Relaxed surfaces of Mg5TeSe3S (R3m)

Miller indices refer to the conventional cell with roughly a = 3.8 Å, c = 47.1 Å. A slab's termination, or an adsorbate's site, needn't be the most stable one. Unless it was free, the lattice is the bulk crystal's, which may come from another functional.

A (01-12) slab (20 Mg, 4 S, 12 Se and 4 Te atoms), relaxed in r2SCAN+rVV10 with the first 21 atoms held:
40
Lattice="3.8848 0 0 0 16.0857 0 0 0 29.664" pbc="T T F"
Mg 0 7.117 11.379
Mg 1.942 0.984 11.648
Mg 0 10.278 11.824
S 1.942 5.529 12.288
Te 0 15.144 12.51
Mg 0 3.929 13.195
Se 1.942 11.669 13.153
Se 0 8.386 13.823
Se 1.942 2.22 14.087
Mg 0 13.06 14.481
Mg 1.942 6.648 14.711
Mg 0 0.515 14.98
Mg 1.942 9.809 15.156
S 0 5.06 15.62
Te 1.942 14.675 15.841
Mg 1.942 3.46 16.527
Se 0 11.2 16.484
Se 1.942 7.917 17.154
Se 0 1.751 17.419
Mg 1.942 12.591 17.813
Mg 0 6.178 18.042
Se 0 9.181 7.304
Mg 1.942 7.578 8.303
Mg 1.942 10.506 8.57
S 0 5.889 9.124
Se 0 12.166 9.781
Mg 1.942 4.421 10.049
Se 0 2.573 10.711
Se 1.942 8.848 10.659
Mg 1.942 13.312 11.131
Mg 1.942 0.14 18.467
Mg 0 9.627 18.498
S 1.942 4.67 18.9
Te 0 14.243 19.159
Mg 0 2.941 19.733
Se 1.942 10.753 19.895
Se 1.942 1.395 20.847
Mg 0 12.425 21.286
Mg 0 15.549 21.682
Te 1.942 13.783 22.889

A (11-20) slab (30 Mg, 6 S, 18 Se and 6 Te atoms), relaxed in r2SCAN+rVV10 with the first 20 atoms held:
60
Lattice="6.7287 0 0 2.2429 15.9285 0 0 0 24.0321" pbc="T T F"
Mg 4.486 1.783 11.045
Se 2.243 3.347 11.045
Mg 6.729 4.915 11.045
S 4.486 6.373 11.045
Mg 2.243 7.818 11.045
Se 6.729 9.417 11.045
Mg 2.243 11.011 11.045
Se 4.486 12.574 11.045
Mg 6.729 14.137 11.045
Te 2.243 15.925 11.045
Mg 1.121 1.783 12.987
Se 5.607 3.347 12.987
Mg 3.364 4.915 12.987
S 1.121 6.373 12.987
Mg 5.607 7.818 12.987
Se 3.364 9.417 12.987
Mg 5.607 11.011 12.987
Se 7.85 12.574 12.987
Mg 3.364 14.137 12.987
Te 5.607 15.925 12.987
Te 6.111 0.156 6.173
Se 7.256 9.413 6.892
Se 2.011 3.432 7.019
Mg 4.14 1.891 7.137
Se 4.514 12.557 7.087
Mg 6.577 14.23 7.237
S 4.524 6.381 7.398
Mg 6.623 4.966 7.54
Mg 2.408 11.055 7.45
Mg 2.439 7.805 7.594
Mg 0.723 1.524 8.344
Mg 5.836 10.93 8.73
Te 3.139 0.07 8.992
Se 5.512 3.221 9.031
Mg 3.28 4.791 9.011
Se 7.847 12.69 9.037
Mg 3.439 13.976 9.067
S 1.124 6.378 9.19
Mg 5.634 7.744 9.179
Se 3.55 9.488 9.198
S 4.488 6.378 14.842
Se 6.914 9.488 14.834
Mg 2.27 7.744 14.853
Te 6.503 0.07 15.04
Se 2.147 3.221 15.001
Mg 6.645 4.791 15.021
Se 4.482 12.69 14.995
Mg 6.804 13.976 14.965
Mg 2.472 10.93 15.302
Mg 4.088 1.524 15.688
Mg 5.804 7.805 16.438
Mg 3.259 4.966 16.492
S 1.16 6.381 16.634
Mg 5.773 11.055 16.582
Mg 3.213 14.23 16.795
Mg 0.776 1.891 16.895
Se 7.878 12.557 16.945
Se 5.375 3.432 17.013
Se 3.892 9.413 17.14
Te 2.747 0.156 17.86

A (0 1 -1 11) slab (40 Mg, 8 S, 24 Se and 8 Te atoms), relaxed in r2SCAN+rVV10 with the first 26 atoms held:
80
Lattice="7.7697 0 0 1.9424 20.1468 0 0 0 24.9598" pbc="T T F"
Se 1.942 6.508 10.636
Se 5.827 6.508 10.636
Mg 1.942 3.899 11.452
Mg 5.827 3.899 11.452
Te 3.885 9.844 11.802
Te 7.77 9.844 11.802
Mg 1.942 11.943 12.009
Mg 5.827 11.943 12.009
Se 3.885 13.867 12.08
Se 7.77 13.867 12.08
Se 1.942 1.265 12.25
Se 5.827 1.265 12.25
Mg 1.942 15.793 12.153
Mg 5.827 15.793 12.153
S 3.885 17.632 12.16
S 7.77 17.632 12.16
Mg 1.942 19.462 12.158
Mg 5.827 19.462 12.158
Mg 3.885 7.057 12.48
Mg 7.77 7.057 12.48
Se 3.885 4.448 13.296
Se 7.77 4.448 13.296
Mg 3.885 1.839 14.112
Mg 7.77 1.839 14.112
Te 1.942 7.784 14.462
Te 5.827 7.784 14.462
Mg 7.771 10.832 7.719
Se 3.882 8.192 7.86
Se 7.768 8.381 7.973
Te 2.043 12.116 8.829
Te 5.729 12.115 8.83
Mg 3.885 5.954 9.004
Mg 7.77 5.99 9.071
Mg 7.77 14.014 9.447
Mg 3.886 14.197 9.411
Se 1.928 15.987 9.366
Se 5.844 15.984 9.367
Se 3.885 3.301 9.456
Se 7.77 3.34 9.479
Mg 2.105 9.079 9.501
Mg 5.661 9.08 9.499
Mg 5.82 1.313 9.65
S 5.828 19.647 9.56
S 1.944 19.661 9.554
Mg 1.951 1.312 9.65
Mg 3.886 17.834 9.667
Mg 7.772 17.844 9.668
Mg 7.769 9.94 14.697
Se 1.957 11.837 14.666
Se 5.812 11.835 14.666
S 1.943 15.594 14.686
S 5.824 15.583 14.686
Mg 3.884 9.905 14.766
Mg 3.884 13.748 14.816
Mg 7.769 13.745 14.806
Mg 3.889 17.286 14.774
Mg 7.762 17.293 14.777
Se 1.942 19.346 14.808
Se 5.825 19.32 14.81
Mg 1.797 5.119 15.424
Mg 5.97 5.119 15.423
Se 1.904 2.209 16.097
Se 5.865 2.22 16.092
Mg 3.88 19.77 16.441
Mg 7.772 19.787 16.433
Mg 5.82 11.954 17.249
Mg 1.923 15.682 17.233
Mg 5.838 15.681 17.233
Mg 3.883 3.157 17.258
Mg 1.824 8.015 17.265
Mg 5.943 8.015 17.265
Mg 1.947 11.953 17.25
S 7.769 13.782 17.35
Te 3.884 5.751 17.439
S 3.883 13.726 17.37
Se 3.883 9.831 17.475
Se 7.768 10.029 17.459
Se 3.88 17.422 17.488
Se 7.765 17.455 17.49
Te 7.769 5.864 17.646

A (1 1 -2 30) slab (45 Mg, 9 S, 27 Se and 9 Te atoms), relaxed in r2SCAN+rVV10 with the first 30 atoms held:
90
Lattice="6.7287 0 0 2.2429 25.12 0 0 0 24.4745" pbc="T T F"
Se 4.486 1.965 10.878
Mg 3.364 4.458 10.855
Mg 7.85 19.564 10.896
Se 2.243 22.079 10.9
Mg 7.85 24.592 10.901
Te 2.243 7.094 11.006
S 6.729 17.146 11.01
Se 4.486 12.223 11.134
Mg 5.607 14.719 11.115
Mg 3.364 9.729 11.156
Se 1.121 0.463 12.11
Mg 6.729 2.956 12.087
Mg 4.486 18.062 12.128
Se 5.607 20.577 12.132
Mg 4.486 23.09 12.133
Te 5.607 5.592 12.238
S 3.364 15.644 12.242
Mg 2.243 13.217 12.346
Mg 6.729 8.227 12.388
Se 1.121 10.721 12.366
Mg 3.364 1.454 13.318
Se 6.729 24.081 13.341
Mg 7.85 16.56 13.359
Se 2.243 19.075 13.364
Mg 7.85 21.588 13.365
Te 2.243 4.09 13.47
S 6.729 14.142 13.474
Mg 3.364 6.725 13.619
Se 4.486 9.219 13.597
Mg 5.607 11.715 13.578
Te 5.823 11.898 6.925
Se 3.019 1.478 7.144
Se 1.206 6.543 7.086
Mg 6.992 9.144 7.312
Se 7.831 16.788 7.331
S 3.178 21.507 7.369
Mg 2.278 4.02 7.493
Mg 4.084 23.894 7.556
Mg 6.752 14.419 7.665
Mg 2.074 19.223 7.734
Mg 5.185 2.249 8.396
Se 4.495 4.908 8.378
Mg 3.243 7.405 8.43
Te 2.451 10.271 8.381
Se 8.754 25.054 8.412
S 6.698 20.061 8.634
Mg 7.89 22.382 8.586
Mg 3.708 12.744 8.652
Se 4.512 15.251 8.656
Mg 5.792 17.624 8.76
Mg 6.72 5.981 9.44
Mg 2.105 1.047 9.624
Te 5.593 8.612 9.618
Mg 4.47 21.006 9.588
Se 5.597 23.52 9.599
Se 0.988 3.485 9.658
Mg 6.8 11.328 9.725
Mg 2.255 16.228 9.732
S 3.424 18.589 9.747
Se 1.23 13.735 9.885
S 3.302 12.676 14.637
Mg 4.372 15.022 14.575
Se 3.464 22.558 14.591
Se 5.62 17.579 14.651
Mg 4.486 20.046 14.724
Mg 2.308 24.963 14.812
Te 5.612 2.567 14.853
Se 1.037 7.805 14.937
Mg 2.194 10.344 14.909
Mg 6.797 5.202 15.071
Mg 7.972 18.649 15.739
Mg 7.41 13.842 15.833
Se 2.076 16.061 15.839
Se 6.734 21.034 15.812
Mg 5.942 23.541 15.835
Mg 5.477 8.926 15.922
S 6.703 11.328 15.894
Mg 3.271 3.785 16.038
Te 2.46 0.903 16.084
Se 4.555 6.244 16.069
Mg 4.518 12.125 16.728
Mg 4.219 17.049 16.795
Mg 2.243 21.866 16.807
Mg 2.54 7.393 16.947
S 3.468 9.805 17.11
Se 3.305 19.486 17.135
Mg 0.321 2.119 17.161
Se 5.291 14.596 17.159
Se 1.266 4.658 17.404
Te 8.068 24.396 17.55

A (01-18) slab (20 Mg, 4 S, 12 Se and 4 Te atoms), relaxed in r2SCAN+rVV10 with the first 15 atoms held:
40
Lattice="3.8848 0 0 0 18.2814 0 0 0 26.6177" pbc="T T F"
Se 1.942 17.346 11.021
Mg 0 15.432 11.231
Te 1.942 13.325 11.331
Mg 0 7.392 11.851
Mg 1.942 10.666 12.408
Se 0 4.903 13.023
Mg 1.942 2.96 13.216
S 0 1.15 13.484
Se 1.942 8.204 13.595
Mg 1.942 17.611 13.745
Se 0 15.694 13.953
Mg 1.942 13.781 14.162
Te 0 11.674 14.263
Mg 1.942 5.741 14.782
Mg 0 9.015 15.339
Se 0 7.908 7.191
Mg 1.942 6.039 7.609
S 0 4.215 7.82
Se 0 0.581 8.052
Mg 1.942 2.46 8.135
Te 0 14.942 8.125
Mg 1.942 16.934 8.384
Mg 1.942 8.7 8.821
Mg 0 12.603 9.54
Mg 0 4.504 10.334
Se 1.942 6.49 10.267
Se 0 10.039 10.396
Mg 0 0.92 10.739
S 1.942 2.72 10.67
Mg 0 1.343 15.958
Se 1.942 3.23 16.104
S 1.942 17.813 16.343
Se 0 6.642 16.386
Mg 0 16.011 16.511
Se 1.942 14.044 16.927
Mg 0 12.098 17.058
Te 1.942 9.975 17.516
Mg 0 4.471 17.985
Mg 1.942 7.235 18.125
Se 1.942 5.159 19.478
